Relaxed structures: Rb2Cu2TiTe4

In Rb2Cu2TiTe4, one Cu atom in 8 (site 2 of 2) was replaced by Mn, Zn or Cd. All runs used one cell of 36 atoms, in which the atoms and the lattice relaxed.

Rb2Cu2TiTe4 (C222), relaxed in r2SCAN:
{"group": "C222", "cell": {"a": 6.145, "b": 14.777, "c": 6.143}, "sites": [["Cu", "2a", 0, 0, 0], ["Cu", "2c", 0, 0.5, 0.5], ["Rb", "4k", 0.25, 0.25, 0.2504], ["Te", "8l", 0.2491, 0.4003, 0.751], ["Ti", "2b", 0, 0.5, 0]]}

Mn substituting for Cu (site 2 of 2) in Rb2Cu2TiTe4 (C222), 1 in 8, spin-polarized, relaxed in r2SCAN:
{"group": "C2", "cell": {"a": 13.798, "b": 14.834, "c": 12.295, "beta": 116.46}, "sites": [["Cu", "2a", 0, 0.7497, 0], ["Cu", "4c", 0.0012, 0.25, 0.7505], ["Cu", "4c", 0.2482, 0.2491, 0.1233], ["Cu", "4c", 0.2483, 0.2509, 0.625], ["Mn", "2b", 0, 0.7502, 0.5], ["Rb", "4c", 0.1235, 0.5001, 0.1857], ["Rb", "4c", 0.124, 0.0006, 0.4362], ["Rb", "4c", 0.1251, 0.0008, 0.9389], ["Rb", "4c", 0.1256, 0.4985, 0.6881], ["Te", "4c", 0.1243, 0.1503, 0.1873], ["Te", "4c", 0.1244, 0.3497, 0.437], ["Te", "4c", 0.1255, 0.849, 0.1874], ["Te", "4c", 0.1258, 0.6508, 0.938], ["Te", "4c", 0.126, 0.3494, 0.9369], ["Te", "4c", 0.126, 0.1506, 0.6891], ["Te", "4c", 0.1301, 0.6468, 0.4384], ["Te", "4c", 0.1303, 0.8534, 0.692], ["Ti", "4c", 0.2476, 0.2501, 0.3738], ["Ti", "4c", 0.2497, 0.75, 0.1248]]}

Mn substituting for Cu (site 2 of 2) in Rb2Cu2TiTe4 (C222), 1 in 8, spin-polarized, relaxed in PBEsol:
{"group": "C2", "cell": {"a": 13.532, "b": 14.543, "c": 12.1, "beta": 116.56}, "sites": [["Cu", "2a", 0, 0.7498, 0], ["Cu", "4c", 0.0002, 0.25, 0.75], ["Cu", "4c", 0.2494, 0.2494, 0.1242], ["Cu", "4c", 0.2494, 0.2506, 0.6252], ["Mn", "2b", 0, 0.7502, 0.5], ["Rb", "4c", 0.1254, 0.4995, 0.1863], ["Rb", "4c", 0.1255, 0.0009, 0.4375], ["Rb", "4c", 0.1257, 0.0012, 0.9392], ["Rb", "4c", 0.1257, 0.4984, 0.688], ["Te", "4c", 0.1238, 0.8508, 0.1879], ["Te", "4c", 0.124, 0.649, 0.9358], ["Te", "4c", 0.1241, 0.3507, 0.9379], ["Te", "4c", 0.1241, 0.1493, 0.6862], ["Te", "4c", 0.1247, 0.1489, 0.187], ["Te", "4c", 0.1247, 0.3511, 0.4377], ["Te", "4c", 0.1253, 0.6463, 0.4341], ["Te", "4c", 0.1254, 0.8539, 0.6914], ["Ti", "4c", 0.2488, 0.7501, 0.6244], ["Ti", "4c", 0.2497, 0.7499, 0.1248]]}

Zn substituting for Cu (site 2 of 2) in Rb2Cu2TiTe4 (C222), 1 in 8, spin-polarized, relaxed in r2SCAN:
{"group": "C2", "cell": {"a": 13.895, "b": 14.781, "c": 12.247, "beta": 116.15}, "sites": [["Cu", "2b", 0, 0.2495, 0.5], ["Cu", "4c", 0.0053, 0.75, 0.2523], ["Cu", "4c", 0.2479, 0.7528, 0.1235], ["Cu", "4c", 0.248, 0.7473, 0.6244], ["Rb", "4c", 0.1222, 0.0006, 0.6869], ["Rb", "4c", 0.1244, 0.4994, 0.9358], ["Rb", "4c", 0.1253, 0.4992, 0.4373], ["Rb", "4c", 0.1279, 0.0008, 0.1899], ["Te", "4c", 0.1185, 0.8515, 0.9364], ["Te", "4c", 0.1185, 0.6491, 0.6824], ["Te", "4c", 0.1251, 0.3491, 0.6875], ["Te", "4c", 0.1255, 0.1502, 0.4377], ["Te", "4c", 0.1287, 0.8495, 0.4389], ["Te", "4c", 0.1287, 0.65, 0.1895], ["Te", "4c", 0.1304, 0.151, 0.9426], ["Te", "4c", 0.1307, 0.3496, 0.188], ["Ti", "4c", 0.2365, 0.7503, 0.8684], ["Ti", "4c", 0.2483, 0.2497, 0.6243], ["Zn", "2a", 0, 0.2503, 0]]}

Zn substituting for Cu (site 2 of 2) in Rb2Cu2TiTe4 (C222), 1 in 8, spin-polarized, relaxed in PBEsol:
{"group": "C2", "cell": {"a": 13.533, "b": 14.586, "c": 12.06, "beta": 116.46}, "sites": [["Cu", "2a", 0, 0.7495, 0], ["Cu", "4c", 0.0018, 0.25, 0.7505], ["Cu", "4c", 0.2492, 0.2483, 0.1243], ["Cu", "4c", 0.2493, 0.2517, 0.6249], ["Rb", "4c", 0.1234, 0.5004, 0.1851], ["Rb", "4c", 0.1246, 0.0006, 0.4359], ["Rb", "4c", 0.1265, 0.001, 0.9398], ["Rb", "4c", 0.1279, 0.498, 0.6901], ["Te", "4c", 0.1218, 0.1488, 0.1845], ["Te", "4c", 0.1221, 0.3518, 0.4375], ["Te", "4c", 0.1232, 0.8512, 0.1878], ["Te", "4c", 0.1236, 0.6485, 0.9352], ["Te", "4c", 0.1252, 0.3509, 0.939], ["Te", "4c", 0.1254, 0.1485, 0.6862], ["Te", "4c", 0.1277, 0.6468, 0.4367], ["Te", "4c", 0.1282, 0.8536, 0.6915], ["Ti", "4c", 0.2453, 0.2502, 0.3727], ["Ti", "4c", 0.249, 0.7498, 0.1245], ["Zn", "2b", 0, 0.7504, 0.5]]}

Cd substituting for Cu (site 2 of 2) in Rb2Cu2TiTe4 (C222), 1 in 8, spin-polarized, relaxed in r2SCAN:
{"group": "C2", "cell": {"a": 13.904, "b": 14.851, "c": 12.307, "beta": 116.27}, "sites": [["Cd", "2b", 0, 0.7502, 0.5], ["Cu", "2a", 0, 0.7494, 0], ["Cu", "4c", 0.0032, 0.25, 0.7512], ["Cu", "4c", 0.2454, 0.2482, 0.1211], ["Cu", "4c", 0.2457, 0.252, 0.6246], ["Rb", "4c", 0.1201, 0.5019, 0.1838], ["Rb", "4c", 0.1211, 0.9983, 0.4331], ["Rb", "4c", 0.1258, 0.0007, 0.9404], ["Rb", "4c", 0.1274, 0.4989, 0.6891], ["Te", "4c", 0.1205, 0.15, 0.1838], ["Te", "4c", 0.1207, 0.3502, 0.4369], ["Te", "4c", 0.1258, 0.8482, 0.1876], ["Te", "4c", 0.1264, 0.6514, 0.9378], ["Te", "4c", 0.1267, 0.3498, 0.9363], ["Te", "4c", 0.1269, 0.1501, 0.6904], ["Te", "4c", 0.1391, 0.6441, 0.4413], ["Te", "4c", 0.1395, 0.8562, 0.6982], ["Ti", "4c", 0.2398, 0.2502, 0.3701], ["Ti", "4c", 0.2497, 0.7499, 0.1248]]}

Cd substituting for Cu (site 2 of 2) in Rb2Cu2TiTe4 (C222), 1 in 8, spin-polarized, relaxed in PBEsol:
{"group": "C2", "cell": {"a": 13.639, "b": 14.598, "c": 12.089, "beta": 116.31}, "sites": [["Cd", "2b", 0, 0.75, 0.5], ["Cu", "2a", 0, 0.7494, 0], ["Cu", "4c", 0.0024, 0.25, 0.7505], ["Cu", "4c", 0.2453, 0.2478, 0.1213], ["Cu", "4c", 0.2459, 0.2524, 0.6246], ["Rb", "4c", 0.1201, 0.5024, 0.1825], ["Rb", "4c", 0.1206, 0.9978, 0.4329], ["Rb", "4c", 0.1272, 0.0012, 0.9419], ["Rb", "4c", 0.1283, 0.4985, 0.6902], ["Te", "4c", 0.1198, 0.1488, 0.1834], ["Te", "4c", 0.1204, 0.3518, 0.437], ["Te", "4c", 0.1239, 0.8501, 0.1882], ["Te", "4c", 0.1247, 0.3513, 0.9372], ["Te", "4c", 0.1247, 0.6498, 0.9352], ["Te", "4c", 0.1253, 0.1483, 0.6875], ["Te", "4c", 0.139, 0.6421, 0.4398], ["Te", "4c", 0.1394, 0.8578, 0.6997], ["Ti", "4c", 0.2416, 0.2501, 0.3709], ["Ti", "4c", 0.2498, 0.7499, 0.1249]]}
